Relaxed structures from a DFT study of the reaction Ga(CH3)3(g) → Ga(CH3)2* + CH3* (dissociative adsorption) at two bonded surface atoms (bare Ge and bare Ge) on otherwise H-covered Ge(110)

They can include metastable forms and reference structures, such as a clean host or a free molecule. Learned potentials proposed many of the starting structures, and made any amorphous part.

A slab (C3GaGe60H31), relaxed in r2SCAN+rVV10 with the first 24 atoms held:
95
Lattice="12.0007 0 0 0 11.3144 0 0 0 27.5" pbc="T T F"
H 0 0.889 6
H 4 0.889 6
H 8.001 0.889 6
H 2 3.354 6
H 6 3.354 6
H 10.001 3.354 6
H 0 6.546 6
H 4 6.546 6
H 8.001 6.546 6
H 2 9.011 6
H 6 9.011 6
H 10.001 9.011 6
Ge 0 0 7.257
Ge 4 0 7.257
Ge 8.001 0 7.257
Ge 2 4.243 7.257
Ge 6 4.243 7.257
Ge 10.001 4.243 7.257
Ge 0 5.657 7.257
Ge 4 5.657 7.257
Ge 8.001 5.657 7.257
Ge 2 9.9 7.257
Ge 6 9.9 7.257
Ge 10.001 9.9 7.257
Ge 4.006 1.414 9.236
Ge 7.994 1.412 9.241
Ge 11.996 1.415 9.236
Ge 2 2.817 9.23
Ge 6 2.834 9.238
Ge 9.996 2.827 9.237
Ge 0.001 7.078 9.23
Ge 4.002 7.072 9.244
Ge 8.001 7.074 9.235
Ge 2.004 8.485 9.235
Ge 6.002 8.485 9.238
Ge 9.999 8.488 9.238
Ge 0.006 0.004 11.229
Ge 4.009 0 11.227
Ge 7.994 0.003 11.242
Ge 6.001 4.245 11.23
Ge 9.994 4.247 11.225
Ge 2.007 4.263 11.207
Ge 7.996 5.667 11.229
Ge 11.995 5.662 11.222
Ge 2.008 9.904 11.221
Ge 5.995 9.882 11.242
Ge 10.001 9.908 11.228
Ge 4.008 5.671 11.256
Ge 4.037 1.412 13.221
Ge 7.992 1.424 13.234
Ge 11.988 1.42 13.224
Ge 2.018 2.798 13.209
Ge 9.999 2.836 13.218
Ge 6.008 2.864 13.24
Ge 7.997 7.065 13.233
Ge 11.997 7.11 13.188
Ge 2.009 8.498 13.216
Ge 5.985 8.466 13.246
Ge 9.977 8.502 13.224
Ge 3.967 7.029 13.301
Ge 2.17 4.572 14.852
Ge 5.95 4.311 15.201
Ge 10.015 4.266 15.186
Ge 8.002 5.636 15.203
Ge 0.023 5.65 15.166
Ge 1.993 9.924 15.185
Ge 5.994 9.909 15.211
Ge 9.997 9.926 15.2
Ge 3.997 11.301 15.197
Ge 7.991 11.303 15.204
Ge 11.999 11.308 15.194
Ge 4.074 5.89 15.566
H 0.003 0.906 16.436
H 3.988 0.903 16.436
H 6.04 3.367 16.418
H 10.054 3.379 16.443
H 0.1 6.559 16.406
H 8.045 6.559 16.432
H 1.981 9.019 16.424
H 10.007 9.024 16.448
H 7.991 0.882 16.458
H 5.991 9.019 16.468
H 3.577 3.548 17.766
H 1.994 4.344 17.943
C 3.018 4.301 18.327
H 6.376 5.334 18.304
Ga 3.882 6.099 18.276
H 6.276 7.103 18.253
H 1.763 7.598 18.328
H 3.221 8.599 18.456
C 5.82 6.201 18.665
C 2.766 7.652 18.754
H 2.964 3.958 19.366
H 5.942 6.241 19.752
H 2.659 7.671 19.843

A slab (C3GaGe60H31), relaxed in r2SCAN+rVV10 with the first 24 atoms held:
95
Lattice="12.0007 0 0 0 11.3144 0 0 0 27.5" pbc="T T F"
H 0 0.889 6
H 4 0.889 6
H 8.001 0.889 6
H 2 3.354 6
H 6 3.354 6
H 10.001 3.354 6
H 0 6.546 6
H 4 6.546 6
H 8.001 6.546 6
H 2 9.011 6
H 6 9.011 6
H 10.001 9.011 6
Ge 0 0 7.257
Ge 4 0 7.257
Ge 8.001 0 7.257
Ge 2 4.243 7.257
Ge 6 4.243 7.257
Ge 10.001 4.243 7.257
Ge 0 5.657 7.257
Ge 4 5.657 7.257
Ge 8.001 5.657 7.257
Ge 2 9.9 7.257
Ge 6 9.9 7.257
Ge 10.001 9.9 7.257
Ge 4.006 1.413 9.237
Ge 7.992 1.411 9.24
Ge 11.998 1.413 9.237
Ge 2 2.817 9.229
Ge 5.999 2.833 9.235
Ge 9.997 2.825 9.236
Ge 0.002 7.08 9.225
Ge 4.001 7.072 9.247
Ge 8.002 7.074 9.237
Ge 2.005 8.487 9.237
Ge 6.001 8.484 9.236
Ge 10.001 8.49 9.239
Ge 0.011 0.007 11.236
Ge 4.008 0.003 11.232
Ge 7.99 0.001 11.241
Ge 6 4.246 11.225
Ge 9.998 4.247 11.221
Ge 2.009 4.259 11.207
Ge -0.001 5.662 11.211
Ge 7.999 5.664 11.23
Ge 2.011 9.902 11.228
Ge 5.99 9.878 11.238
Ge 10.001 9.914 11.228
Ge 4.006 5.669 11.261
Ge -0.001 1.428 13.232
Ge 4.036 1.411 13.229
Ge 7.994 1.43 13.226
Ge 2.028 2.819 13.225
Ge 10.004 2.836 13.212
Ge 6.006 2.865 13.231
Ge 7.995 7.064 13.233
Ge 11.992 7.111 13.17
Ge 2.008 8.493 13.226
Ge 5.98 8.458 13.24
Ge 9.976 8.503 13.219
Ge 3.957 7.011 13.323
Ge 2.178 4.597 14.879
Ge 0.017 5.665 15.149
Ge 5.96 4.297 15.201
Ge 10.021 4.265 15.177
Ge 8.004 5.63 15.202
Ge 1.999 9.919 15.201
Ge 6.012 9.907 15.194
Ge 9.999 9.928 15.194
Ge 0.004 11.307 15.199
Ge 4.01 11.292 15.206
Ge 7.998 11.309 15.19
Ge 4.095 5.883 15.626
H 0.001 0.899 16.445
H 4.007 0.897 16.443
H 7.99 0.88 16.449
H 6.082 3.322 16.387
H 10.067 3.381 16.435
H 8.039 6.549 16.437
H 0.037 6.603 16.363
H 1.985 9.012 16.444
H 6.048 9.006 16.435
H 9.999 9.029 16.444
H 4.056 9.026 18.007
H 1.511 5.243 18.191
H 1.284 7.001 18.227
Ga 3.827 6.455 18.331
H 4.626 3.967 18.389
H 6.03 5.049 18.431
C 1.889 6.179 18.61
H 5.594 8.351 18.571
C 4.509 8.278 18.66
C 5.002 4.918 18.772
H 1.731 6.136 19.694
H 4.242 8.542 19.688
H 5.023 4.847 19.865

A slab (C3GaGe60H31), relaxed in r2SCAN+rVV10 with the first 24 atoms held:
95
Lattice="12.0007 0 0 0 11.3144 0 0 0 27.5" pbc="T T F"
H 0 0.889 6
H 4 0.889 6
H 8.001 0.889 6
H 2 3.354 6
H 6 3.354 6
H 10.001 3.354 6
H 0 6.546 6
H 4 6.546 6
H 8.001 6.546 6
H 2 9.011 6
H 6 9.011 6
H 10.001 9.011 6
Ge 0 0 7.257
Ge 4 0 7.257
Ge 8.001 0 7.257
Ge 2 4.243 7.257
Ge 6 4.243 7.257
Ge 10.001 4.243 7.257
Ge 0 5.657 7.257
Ge 4 5.657 7.257
Ge 8.001 5.657 7.257
Ge 2 9.9 7.257
Ge 6 9.9 7.257
Ge 10.001 9.9 7.257
Ge 0.003 1.417 9.235
Ge 3.999 1.418 9.233
Ge 7.999 1.415 9.235
Ge 2.001 2.832 9.245
Ge 6 2.829 9.235
Ge 10.001 2.826 9.233
Ge 0.002 7.073 9.234
Ge 4 7.069 9.243
Ge 7.999 7.074 9.234
Ge 2.002 8.483 9.235
Ge 5.998 8.483 9.236
Ge 10.001 8.482 9.235
Ge 2.002 4.246 11.246
Ge 6 4.246 11.225
Ge 10.003 4.249 11.216
Ge 0.002 5.662 11.226
Ge 4.001 5.663 11.246
Ge 8.002 5.662 11.225
Ge 2.002 9.894 11.229
Ge 5.996 9.894 11.23
Ge 10 9.898 11.225
Ge 0 11.309 11.22
Ge 3.999 11.312 11.219
Ge 7.999 11.309 11.222
Ge 4 1.414 13.207
Ge 8.008 1.422 13.202
Ge 11.997 1.423 13.199
Ge 1.997 2.823 13.242
Ge 6.004 2.823 13.208
Ge 10 2.839 13.206
Ge 8.003 7.078 13.218
Ge 11.997 7.07 13.221
Ge 2.003 8.471 13.219
Ge 5.997 8.477 13.226
Ge 10.005 8.493 13.225
Ge 3.999 7.052 13.266
Ge 0.009 0.001 15.169
Ge 8.014 0.012 15.182
Ge 5.992 4.25 15.174
Ge 9.998 4.269 15.175
Ge 0.025 5.619 15.173
Ge 3.963 5.597 15.239
Ge 7.991 5.64 15.178
Ge 1.999 9.922 15.173
Ge 6.025 9.932 15.18
Ge 10.006 9.932 15.196
Ge 4.008 11.291 15.168
Ge 1.984 4.161 15.283
H 0.05 0.906 16.426
H 3.997 0.873 16.418
H 8.006 0.907 16.436
H 6.049 3.343 16.422
H 9.968 3.354 16.413
H 0 6.524 16.426
H 7.991 6.533 16.435
H 10.009 9.047 16.458
H 1.967 9.061 16.451
H 6.049 9.067 16.455
C 3.959 6.604 16.935
H 3.015 7.137 17.049
H 4.78 7.32 16.965
Ga 1.867 3.171 17.522
H 4.076 5.893 17.755
H 4.386 2.634 17.914
H 11.435 2.642 18.144
H 11.777 4.345 18.41
C 3.467 2.588 18.495
C 0.185 3.338 18.519
H 3.329 1.565 18.855
H 3.566 3.229 19.376
H 0.353 3.134 19.578
